Relaxed point defects in ScNi3As2 (C2/m)

Each is one defect in a periodic cell, named by the atoms that it adds and removes. Nearby atoms may have rearranged, and its site needn't be the most stable one. Unless it was free, the lattice is the bulk crystal's, which may come from another functional.

One interstitial S atom (As24Ni36SSc12), relaxed in r2SCAN with the lattice free:
73
Lattice="-7.5753 5.6074 0.0107 -2.618 3.7572 8.9757 10.2099 5.6112 -8.9591" pbc="T T T"
Ni 7.36 7.434 -8.749
Ni 3.926 9.307 -7.162
Sc 7.114 5.61 -6.291
Ni 2.451 11.167 -6.061
Ni 2.33 7.464 -5.888
Ni 4.871 7.454 -5.49
As 3.527 5.604 -4.851
As 3.568 9.334 -4.847
Ni 1.343 9.44 -4.463
Ni 1.312 12.771 -4.526
As 6.616 7.38 -4.085
As -0.894 9.357 -4.108
Ni 5.277 5.552 -3.452
Ni -2.237 7.507 -3.471
Ni 5.395 9.35 -3.529
Ni 0.303 7.497 -3.071
Ni 0.213 11.197 -2.902
Sc 3.097 3.747 -2.676
Sc 3.151 7.484 -2.717
Sc 3.141 11.229 -2.683
As 1.164 5.66 -1.884
As 1.175 9.34 -1.883
As 1.139 1.935 -1.761
Ni -1.293 5.653 -1.797
Ni 6.259 7.437 -1.793
Ni -1.278 9.359 -1.781
As 1.146 13.021 -1.747
As -2.674 3.757 -1.194
As 4.898 5.603 -1.189
As -2.661 7.512 -1.214
As 4.931 9.347 -1.25
Ni 2.808 9.351 -0.268
Ni 2.788 5.612 -0.248
Ni -4.729 7.526 -0.213
Sc 0.034 3.804 -0.047
Sc 0.038 7.527 -0.025
Sc -0.022 11.191 0.043
Sc -0.012 14.912 0.056
Ni -2.818 5.636 0.219
Ni 4.803 7.497 0.256
Ni -2.792 9.365 0.286
As -4.903 5.59 1.192
As 2.694 7.507 1.197
As 2.675 11.206 1.229
As -4.915 9.369 1.268
As -1.139 1.803 1.744
As -1.128 5.697 1.755
Ni 1.335 5.674 1.802
Ni -6.244 7.436 1.781
Ni 1.293 9.359 1.8
As -1.159 9.375 1.902
As -1.147 13.059 1.901
Ni -0.108 3.737 2.623
Sc -3.058 3.733 2.677
Sc -3.123 7.485 2.702
Sc -3.135 11.234 2.734
Ni -0.207 7.513 2.927
Ni -5.264 5.529 3.447
Ni 2.312 7.56 3.459
Ni -5.383 9.366 3.548
As 0.975 5.733 4.092
As -6.606 7.37 4.066
S -1.302 3.749 4.475
Ni -1.327 9.279 4.482
Ni -1.289 5.943 4.584
As -3.587 5.732 4.909
As -3.553 9.383 4.863
Ni -4.93 7.573 5.527
Ni -2.442 7.556 6.079
Ni -2.507 3.759 6.322
Sc -7.13 9.372 6.297
Ni -3.948 5.667 7.195
Ni -7.379 7.47 8.753
